Relaxed structures: Fd-3m Ge(110) on F-43m BP(110)

2 cells of Ge(110) on 3 of BP(110), with [001] along [1-1-2]; the film is strained by −2.0% and −2.0% in the plane and +1.6% along its normal. The learned potential PET-MAD placed the film on the substrate, for up to three pairs of terminations. DFT then relaxed up to 6 Å on each side of the interface, with the rest of the substrate held and the rest of the film rigid, and the same atoms of each slab alone.

The interface (B42Ge44H4P42), relaxed in r2SCAN+rVV10:
132
Lattice="3.201 4.527 0 -6.4021 4.527 0 0 0 57.6" pbc="T T F"
P 0 1.087 6.702
P -3.201 5.614 6.702
P 0 5.614 6.702
B -1.599 2.029 7.173
B -4.801 6.556 7.173
B -1.599 6.556 7.173
B 0 0.004 8.421
P -4.801 3.427 8.443
P -1.6 3.427 8.443
P 1.601 3.427 8.443
B -3.201 4.531 8.421
B 0 4.531 8.421
P 0.001 1.128 10.041
P -3.2 5.655 10.041
P 0.001 5.655 10.041
B -1.599 2.262 10.054
B -4.801 6.789 10.054
B -1.6 6.789 10.054
B 0 0 11.647
P -4.802 3.395 11.647
P -1.601 3.395 11.647
P 1.601 3.395 11.647
B -3.201 4.527 11.647
B 0 4.527 11.647
P 0 1.132 13.248
B -1.6 2.264 13.248
B 1.6 2.263 13.248
P -3.201 5.659 13.248
P 0 5.659 13.248
B -1.601 6.79 13.248
B 0 0 14.848
P -4.802 3.395 14.848
P -1.601 3.395 14.848
P 1.601 3.395 14.848
B -3.201 4.527 14.848
B 0 4.527 14.848
P 0 1.132 16.449
B -1.6 2.264 16.449
B 1.6 2.263 16.449
P -3.201 5.659 16.449
P 0 5.659 16.449
B -1.601 6.79 16.449
B 0 0 18.049
P -4.802 3.395 18.049
P -1.601 3.395 18.049
P 1.601 3.395 18.049
B -3.201 4.527 18.049
B 0 4.527 18.049
P 0 1.132 19.65
B -1.6 2.264 19.65
B 1.6 2.263 19.65
P -3.201 5.659 19.65
P 0 5.659 19.65
B -1.601 6.79 19.65
B 0 0 21.251
P -4.802 3.395 21.251
P -1.601 3.395 21.251
P 1.601 3.395 21.251
B -3.201 4.527 21.251
B 0 4.527 21.251
B -1.602 2.268 22.847
P 0.004 5.656 22.847
P 0.003 1.14 22.852
P -3.204 5.652 22.862
B -4.796 6.797 22.861
B -1.601 6.783 22.852
P -1.599 3.395 24.446
B 0 4.526 24.445
P 1.62 3.41 24.469
B -6.38 4.539 24.452
B -3.217 4.515 24.471
P -1.615 7.91 24.454
B -1.579 2.234 26.013
P -0.021 5.683 26.021
P 0.046 1.15 26.053
B 1.618 2.301 26.098
P -3.208 5.615 26.107
B -1.644 6.775 26.053
P -1.527 3.317 27.614
P 1.602 3.598 27.642
B -0.081 4.62 27.633
B 0.005 0.103 27.701
B -3.213 4.349 27.656
P -1.604 7.844 27.698
Ge -0.508 1.708 29.169
Ge -0.916 5.898 29.174
Ge -3.225 5.229 29.504
Ge 1.711 2.571 29.677
Ge -4.274 4.003 31.381
Ge -3.568 8.399 31.449
Ge -1.181 1.597 31.498
Ge -0.33 6.26 31.488
Ge -0.299 2.807 33.43
Ge -1.181 5.062 33.436
Ge -3.59 5.041 33.461
Ge -4.291 7.321 33.486
Ge -1.13 1.682 35.469
Ge -4.331 3.946 35.469
Ge -0.346 6.183 35.469
Ge -3.547 8.447 35.469
Ge -0.346 2.788 37.5
Ge -3.547 5.052 37.5
Ge -1.13 5.077 37.501
Ge -4.331 7.341 37.501
Ge -1.13 1.682 39.532
Ge -4.331 3.946 39.532
Ge -0.346 6.183 39.532
Ge -3.547 8.447 39.532
Ge -0.346 2.788 41.564
Ge -3.547 5.052 41.564
Ge -1.13 5.077 41.564
Ge -4.331 7.341 41.564
Ge -1.13 1.682 43.596
Ge -4.331 3.946 43.596
Ge -0.346 6.183 43.595
Ge -3.547 8.447 43.595
Ge -0.343 2.788 45.623
Ge -3.544 5.051 45.623
Ge -1.126 5.077 45.624
Ge -4.327 7.341 45.624
Ge -1.124 1.683 47.653
Ge -4.325 3.946 47.653
Ge -0.346 6.178 47.655
Ge -3.547 8.441 47.655
Ge -0.338 2.796 49.668
Ge -3.538 5.059 49.668
Ge -1.131 5.069 49.67
Ge -4.332 7.333 49.67
H -0.887 2.018 50.877
H -4.088 4.281 50.877
H -0.583 5.846 50.881
H -3.783 8.109 50.881

The strained slab of Fd-3m Ge(110) alone (Ge44H4), relaxed in r2SCAN+rVV10:
48
Lattice="3.201 4.527 0 -6.4021 4.527 0 0 0 35.84" pbc="T T F"
Ge -0.964 5.329 6.984
Ge -4.165 7.592 6.984
Ge -0.082 3.181 7.785
Ge -3.283 5.444 7.785
Ge -0.366 6.168 9.315
Ge -3.567 8.431 9.315
Ge -1.129 1.695 9.388
Ge -4.33 3.958 9.388
Ge -0.344 2.802 11.439
Ge -3.545 5.066 11.439
Ge -1.123 5.096 11.396
Ge -4.324 7.359 11.396
Ge -1.135 1.686 13.451
Ge -4.336 3.949 13.451
Ge -0.351 6.187 13.45
Ge -3.552 8.451 13.45
Ge -0.351 2.792 15.482
Ge -3.552 5.056 15.482
Ge -1.135 5.081 15.483
Ge -4.336 7.345 15.483
Ge -1.135 1.686 17.514
Ge -4.336 3.949 17.514
Ge -0.351 6.187 17.514
Ge -3.552 8.451 17.514
Ge -0.351 2.792 19.546
Ge -3.552 5.056 19.546
Ge -1.135 5.081 19.546
Ge -4.336 7.345 19.546
Ge -1.135 1.686 21.578
Ge -4.336 3.949 21.578
Ge -0.351 6.187 21.577
Ge -3.552 8.451 21.577
Ge -0.348 2.792 23.605
Ge -3.549 5.055 23.605
Ge -1.131 5.081 23.606
Ge -4.332 7.345 23.606
Ge -1.129 1.687 25.635
Ge -4.33 3.95 25.635
Ge -0.351 6.182 25.637
Ge -3.552 8.445 25.637
Ge -0.342 2.8 27.65
Ge -3.543 5.063 27.65
Ge -1.136 5.073 27.652
Ge -4.337 7.337 27.652
H -0.892 2.022 28.859
H -4.093 4.285 28.859
H -0.587 5.85 28.863
H -3.788 8.113 28.863
